Relaxed structures from a DFT study of TaCl5 adsorbed on bare monoclinic HfO2(-111)

They can include metastable forms and reference structures, such as a clean host or a free molecule. Learned potentials proposed many of the starting structures, and made any amorphous part.

A slab (Cl5Hf36O72Ta), relaxed in r2SCAN+rVV10 with the first 36 atoms held:
114
Lattice="11.8704 0 0 -4.9449 11.0328 0 0 0 30" pbc="T T F"
O 7.925 3.174 5
O 2.319 6.852 5
O -3.286 10.529 5
O 10.59 0.415 5.448
O 4.985 4.093 5.448
O -0.62 7.771 5.448
O 4.385 0.5 5.553
O -1.22 4.177 5.553
O 5.045 7.855 5.553
O 8.164 0.628 5.949
Hf 9.442 2.306 5.904
O 2.559 4.306 5.949
Hf 3.837 5.984 5.904
O -3.046 7.983 5.949
Hf -1.768 9.662 5.904
O 1.771 1.988 6.135
O 8.036 5.665 6.135
O 2.431 9.343 6.135
Hf 3.791 2.556 6.16
Hf -1.815 6.234 6.16
Hf 4.451 9.911 6.16
Hf 6.25 0.095 6.445
Hf 0.579 0.316 6.425
Hf 0.645 3.773 6.445
Hf 6.844 3.994 6.425
Hf 6.91 7.45 6.445
Hf 1.239 7.671 6.425
O 5.826 2.099 6.943
O 0.221 5.776 6.943
O 6.486 9.454 6.943
O -0.571 2.208 7.154
O 5.695 5.886 7.154
O 0.089 9.564 7.154
O 8.513 3.061 7.492
O 2.908 6.738 7.492
O -2.697 10.416 7.492
O 3.737 2.905 8.131
O -1.867 6.571 8.127
O 4.397 10.245 8.131
O 6.638 0.184 8.496
O 1.036 3.86 8.501
O 7.297 7.535 8.501
O 0.227 0.266 8.734
O 6.492 3.947 8.741
O 0.885 7.618 8.73
Hf -0.117 5.698 9.03
Hf 6.149 9.384 9.032
Hf 5.477 2.034 9.051
O 4.209 0.43 9.176
O -1.391 4.106 9.19
O 4.875 7.786 9.2
Hf -0.278 2.247 9.279
Hf 5.965 5.929 9.303
Hf 0.378 9.605 9.266
Hf 8.544 3.504 9.473
Hf 2.93 7.222 9.491
Hf -2.671 10.9 9.503
O 9.65 1.666 9.564
O 4.039 5.358 9.595
O -1.564 9.031 9.571
Hf 8.368 0.08 9.743
Hf -2.826 7.458 9.724
Hf 2.784 3.742 9.762
O 1.759 1.839 10.046
O 8.046 5.502 10.027
O 2.417 9.198 10.029
O 7.232 1.916 10.277
O 1.623 5.604 10.278
O -3.992 9.275 10.277
O -1.089 6.566 10.634
O 5.178 10.235 10.648
O 4.489 2.857 10.651
O -0.256 2.737 11.288
O 6.038 6.421 11.332
O 0.398 10.112 11.266
O 8.852 3.571 11.605
O 3.246 7.289 11.618
O -2.39 10.911 11.611
O 8.02 0.018 11.821
O -3.186 7.35 11.809
O 2.419 3.675 11.858
Hf 7.777 5.372 12.151
Hf 1.42 1.772 12.345
Hf 1.991 5.689 12.312
Hf 2.051 9.172 12.327
Hf -3.606 9.34 12.337
Hf 7.603 2.009 12.351
O 6.469 3.813 12.401
O 0.22 0.088 12.62
Hf -1.133 6.923 12.603
O 0.882 7.482 12.565
Hf 5.134 10.592 12.614
Hf 4.462 3.243 12.688
O 5.712 1.484 12.847
Hf -1.168 3.466 12.9
O 0.107 5.165 12.883
Hf 4.965 7.197 12.888
O 6.378 8.762 12.911
Hf -0.537 10.849 12.868
O 3.882 5.333 13.105
O 9.522 1.568 13.162
O -2.326 5.38 13.235
O -1.734 8.949 13.203
O 3.264 1.65 13.305
O 3.921 9.065 13.273
O 0.342 2.582 13.778
O 6.643 6.027 13.838
O 0.976 9.956 13.761
Cl 8.128 3.605 15.291
Cl 4.961 3.653 15.291
Ta 6.654 5.456 15.634
Cl 4.8 7.109 15.585
Cl 8.405 6.878 16.115
Cl 6.156 5.239 17.887

A slab (Cl5Hf36O72Ta), relaxed in r2SCAN+rVV10 with the first 36 atoms held:
114
Lattice="11.8704 0 0 -4.9449 11.0328 0 0 0 30" pbc="T T F"
O 7.925 3.174 5
O 2.319 6.852 5
O -3.286 10.529 5
O 10.59 0.415 5.448
O 4.985 4.093 5.448
O -0.62 7.771 5.448
O 4.385 0.5 5.553
O -1.22 4.177 5.553
O 5.045 7.855 5.553
O 8.164 0.628 5.949
Hf 9.442 2.306 5.904
O 2.559 4.306 5.949
Hf 3.837 5.984 5.904
O -3.046 7.983 5.949
Hf -1.768 9.662 5.904
O 1.771 1.988 6.135
O 8.036 5.665 6.135
O 2.431 9.343 6.135
Hf 3.791 2.556 6.16
Hf -1.815 6.234 6.16
Hf 4.451 9.911 6.16
Hf 6.25 0.095 6.445
Hf 0.579 0.316 6.425
Hf 0.645 3.773 6.445
Hf 6.844 3.994 6.425
Hf 6.91 7.45 6.445
Hf 1.239 7.671 6.425
O 5.826 2.099 6.943
O 0.221 5.776 6.943
O 6.486 9.454 6.943
O -0.571 2.208 7.154
O 5.695 5.886 7.154
O 0.089 9.564 7.154
O 8.513 3.061 7.492
O 2.908 6.738 7.492
O -2.697 10.416 7.492
O 3.737 2.906 8.131
O -1.867 6.571 8.127
O 4.397 10.245 8.131
O 6.637 0.185 8.496
O 1.036 3.86 8.501
O 7.297 7.535 8.501
O 0.226 0.266 8.734
O 6.492 3.948 8.741
O 0.885 7.618 8.73
Hf -0.117 5.699 9.03
Hf 6.149 9.384 9.033
Hf 5.476 2.034 9.051
O 4.209 0.431 9.176
O -1.391 4.107 9.19
O 4.875 7.786 9.2
Hf -0.277 2.248 9.279
Hf 5.965 5.929 9.303
Hf 0.378 9.605 9.266
Hf 8.544 3.506 9.473
Hf 2.93 7.223 9.491
Hf -2.671 10.9 9.503
O 9.65 1.666 9.564
O 4.039 5.358 9.594
O -1.564 9.031 9.571
Hf 8.368 0.08 9.741
Hf -2.826 7.458 9.725
Hf 2.784 3.743 9.763
O 1.759 1.839 10.047
O 8.046 5.503 10.027
O 2.417 9.198 10.028
O 7.232 1.917 10.276
O 1.622 5.604 10.278
O -3.992 9.275 10.277
O -1.089 6.566 10.634
O 5.178 10.236 10.647
O 4.49 2.858 10.652
O -0.256 2.737 11.288
O 6.038 6.42 11.333
O 0.398 10.113 11.266
O 8.851 3.572 11.604
O 3.245 7.289 11.617
O -2.39 10.911 11.611
O 8.02 0.018 11.819
O -3.187 7.35 11.809
O 2.418 3.675 11.858
Hf 7.776 5.372 12.152
Hf 1.42 1.773 12.345
Hf 7.602 2.008 12.348
Hf 1.991 5.689 12.312
Hf 2.05 9.172 12.326
Hf -3.607 9.341 12.337
O 6.471 3.813 12.407
O 0.219 0.089 12.62
Hf -1.134 6.923 12.603
O 0.881 7.483 12.565
Hf 5.133 10.593 12.613
Hf 4.462 3.244 12.69
O 5.712 1.484 12.847
Hf -1.168 3.467 12.899
O 0.106 5.165 12.883
Hf 4.964 7.198 12.888
O 6.377 8.763 12.909
Hf -0.537 10.85 12.868
O 3.882 5.333 13.103
O 9.518 1.57 13.164
O -2.327 5.38 13.235
O -1.734 8.949 13.202
O 3.264 1.651 13.306
O 3.92 9.067 13.271
O 0.341 2.582 13.778
O 6.642 6.03 13.839
O 0.975 9.956 13.761
Cl 8.134 3.629 15.319
Cl 4.964 3.661 15.293
Ta 6.653 5.471 15.638
Cl 4.791 7.117 15.577
Cl 8.391 6.912 16.113
Cl 6.146 5.264 17.89

A slab (Cl5Hf36O72Ta), relaxed in r2SCAN+rVV10 with the first 36 atoms held:
114
Lattice="11.8704 0 0 -4.9449 11.0328 0 0 0 30" pbc="T T F"
O 7.925 3.174 5
O 2.319 6.852 5
O -3.286 10.529 5
O 10.59 0.415 5.448
O 4.985 4.093 5.448
O -0.62 7.771 5.448
O 4.385 0.5 5.553
O -1.22 4.177 5.553
O 5.045 7.855 5.553
O 8.164 0.628 5.949
Hf 9.442 2.306 5.904
O 2.559 4.306 5.949
Hf 3.837 5.984 5.904
O -3.046 7.983 5.949
Hf -1.768 9.662 5.904
O 1.771 1.988 6.135
O 8.036 5.665 6.135
O 2.431 9.343 6.135
Hf 3.791 2.556 6.16
Hf -1.815 6.234 6.16
Hf 4.451 9.911 6.16
Hf 6.25 0.095 6.445
Hf 0.579 0.316 6.425
Hf 0.645 3.773 6.445
Hf 6.844 3.994 6.425
Hf 6.91 7.45 6.445
Hf 1.239 7.671 6.425
O 5.826 2.099 6.943
O 0.221 5.776 6.943
O 6.486 9.454 6.943
O -0.571 2.208 7.154
O 5.695 5.886 7.154
O 0.089 9.564 7.154
O 8.513 3.061 7.492
O 2.908 6.738 7.492
O -2.697 10.416 7.492
O 3.727 2.862 8.133
O -1.876 6.565 8.134
O 4.389 10.241 8.121
O 6.627 0.185 8.499
O 1.025 3.845 8.502
O 7.298 7.521 8.497
O 0.222 0.263 8.716
O 6.495 3.932 8.73
O 0.891 7.623 8.734
Hf 5.47 2.018 9.044
Hf -0.122 5.71 9.037
Hf 6.163 9.374 9.048
O -1.38 4.101 9.246
O 4.885 7.785 9.235
O 4.225 0.413 9.27
Hf -0.308 2.23 9.255
Hf 5.993 5.912 9.264
Hf 0.388 9.596 9.305
O 9.623 1.685 9.528
Hf 8.528 3.534 9.484
O 4.032 5.35 9.525
Hf 2.932 7.207 9.494
Hf -2.667 10.817 9.492
O -1.548 9.014 9.555
Hf 8.371 0.08 9.725
Hf 2.78 3.789 9.731
Hf -2.851 7.449 9.771
O 1.755 1.795 10.018
O 8.054 5.505 10.047
O 2.444 9.193 10.037
O 7.214 1.917 10.306
O 1.615 5.604 10.274
O -3.954 9.284 10.253
O 4.525 2.917 10.642
O -1.09 6.589 10.635
O 5.162 10.318 10.581
O -0.307 2.571 11.347
O 5.987 6.28 11.256
O 0.418 9.966 11.345
O 8.862 3.519 11.612
O 3.174 7.235 11.619
O -2.374 10.941 11.724
O 2.372 3.647 11.777
O 3.101 11.01 11.847
O -3.193 7.348 11.865
Hf 1.442 1.657 12.097
Hf 2.105 9.05 12.323
Hf 7.567 1.944 12.359
Hf 7.655 5.486 12.353
Hf 1.981 5.619 12.379
O 6.267 8.773 12.385
Hf -3.611 9.326 12.549
O 0.175 0.131 12.577
Hf 4.54 3.305 12.629
O 6.538 3.758 12.631
Hf -1.132 6.843 12.607
Hf 5.135 10.518 12.564
O 0.022 4.985 12.665
O 0.886 7.37 12.712
O 5.625 1.432 12.837
Hf -1.349 3.449 12.811
Hf 5.066 7.161 12.807
O 3.961 5.264 13.016
Hf -0.452 10.665 13.041
O -1.567 8.843 13.114
O 9.468 1.64 13.277
O -2.354 5.291 13.329
O 3.959 9.001 13.325
O 3.093 1.912 13.379
O 6.575 6.313 13.74
O 1.113 9.875 13.821
O 0.679 2.448 13.996
Cl 7.751 9.175 14.905
Ta 2.218 2.488 15.061
Cl 1.787 4.897 15.112
Cl 4.511 3.346 15.393
Cl 3.252 0.238 15.482
Cl 1.333 2.164 17.141
